Relaxed point defects in Li4Cu3Ni3Te2O16 (R32)

Each is one defect in a periodic cell, named by the atoms that it adds and removes. Nearby atoms may have rearranged, and its site needn't be the most stable one. Unless it was free, the lattice is the bulk crystal's, which may come from another functional.

One O vacancy (Cu6Li8Ni6O31Te4, net moment 12 μB), relaxed in r2SCAN:
55
Lattice="-5.89 -3.4006 -4.8329 -5.89 3.4006 4.8329 -11.7799 6.8012 -4.8329" pbc="T T T"
O -16.391 4.193 -8.404
Cu -16.145 2.609 -7.244
O -14.667 3.251 -6.227
Li -20.558 5.087 -5.53
Li -14.766 5.058 -5.53
Ni -14.642 1.813 -4.845
Te -11.78 6.801 -4.804
Li -8.845 -1.687 -4.172
Li -11.787 3.385 -4.172
O -8.707 4.888 -3.606
O -14.973 5.097 -3.606
O -11.733 5.297 -3.571
O -13.106 7.512 -3.571
O -8.77 0.138 -3.492
O -7.486 2.424 -3.462
O -16.027 2.506 -3.462
O -13.404 2.538 -3.492
O -10.16 2.481 -3.519
O -17.717 5.271 -3.462
O -19.056 7.526 -3.492
O -16.331 7.558 -3.519
Cu -5.967 -1.684 -2.411
Cu -10.285 0.813 -2.44
Ni -7.367 0.806 -2.44
Cu -13.231 0.888 -2.44
Ni -14.684 3.418 -2.44
Te -8.839 3.402 -2.434
Cu -13.228 5.876 -2.411
Ni -19.178 5.977 -2.44
Te -16.194 5.954 -2.434
O -7.262 -0.725 -1.394
O -4.566 -0.747 -1.354
O -5.888 1.568 -1.368
O -16.084 4.319 -1.368
O -13.411 4.275 -1.394
O -10.144 4.328 -1.354
O -7.478 4.315 -1.368
O -14.74 6.621 -1.354
O -8.867 1.807 -1.332
O -17.561 6.775 -1.332
O -10.436 -0.723 -1.155
O -11.826 1.526 -1.155
Li -11.796 3.457 -0.697
Li -5.89 3.401 -0.567
Ni -6.029 0.015 -0.012
Ni -14.668 4.973 -0.012
Li -8.818 1.702 0.661
Li -11.78 6.801 1.095
O -11.66 3.617 1.227
O -8.849 3.563 1.314
O -5.89 3.401 1.399
Cu -5.934 1.7 2.393
Te -10.306 4.247 2.399
O -8.912 5.02 3.501
O -7.189 2.598 3.678
